Relaxed surfaces of CdBi2PbAl2Mn4O16 (Pm)

Miller indices refer to the conventional cell with roughly a = 11.5 Å, b = 5.8 Å, c = 5.0 Å, beta = 110.0°. A slab's termination, or an adsorbate's site, needn't be the most stable one. Unless it was free, the lattice is the bulk crystal's, which may come from another functional.

A (100) slab (4 Al, 4 Bi, 2 Cd, 8 Mn, 32 O and 2 Pb atoms), relaxed in r2SCAN+rVV10 with the first 20 atoms held:
52
Lattice="7.622 0 0 -1.1331 7.5373 0 0 0 24.1512" pbc="T T F"
O 1.683 1.955 10.374
O 4.928 5.724 10.374
O 4.044 0.271 10.482
O 6.652 0.878 10.482
O 4.257 2.94 10.482
O -0.334 4.039 10.482
O 2.275 4.646 10.482
O -0.121 6.709 10.482
Cd 6.069 2.623 11.727
Cd 1.692 6.392 11.727
Bi 2.652 3.08 12.421
Bi 5.896 6.849 12.421
O 6.395 1.039 13.57
O 1.386 1.61 13.562
O 4.454 2.71 13.57
O 6.98 3.681 13.609
O 2.018 4.807 13.57
O 4.631 5.379 13.562
O 0.076 6.479 13.57
O 2.603 7.45 13.609
Bi 6.091 2.648 7.379
Bi 1.713 6.417 7.379
O 4.859 1.217 8.336
O 0.481 4.986 8.336
O 2.201 0.507 8.433
O 0.174 2.252 8.433
O 5.446 4.276 8.433
O 3.419 6.021 8.433
O 2.792 3.243 8.468
O 6.037 7.012 8.468
Al 0.596 0.692 9.447
Al 3.841 4.461 9.447
Mn 3.358 1.682 9.462
Mn 1.164 3.571 9.462
Mn 6.603 5.451 9.462
Mn 4.409 7.34 9.462
Al 4.821 1.173 14.634
Al 0.443 4.942 14.634
Mn 2.108 0.24 14.67
Mn -0.076 2.12 14.67
Mn 5.353 4.009 14.67
Mn 3.169 5.889 14.67
O 3.236 1.379 15.574
O 5.897 2.423 15.589
O 0.883 3.405 15.574
O 6.48 5.148 15.574
O 1.52 6.192 15.589
O 4.128 7.173 15.574
O 0.599 0.696 15.699
O 3.844 4.465 15.699
Pb 2.571 2.986 16.882
Pb 5.815 6.755 16.882
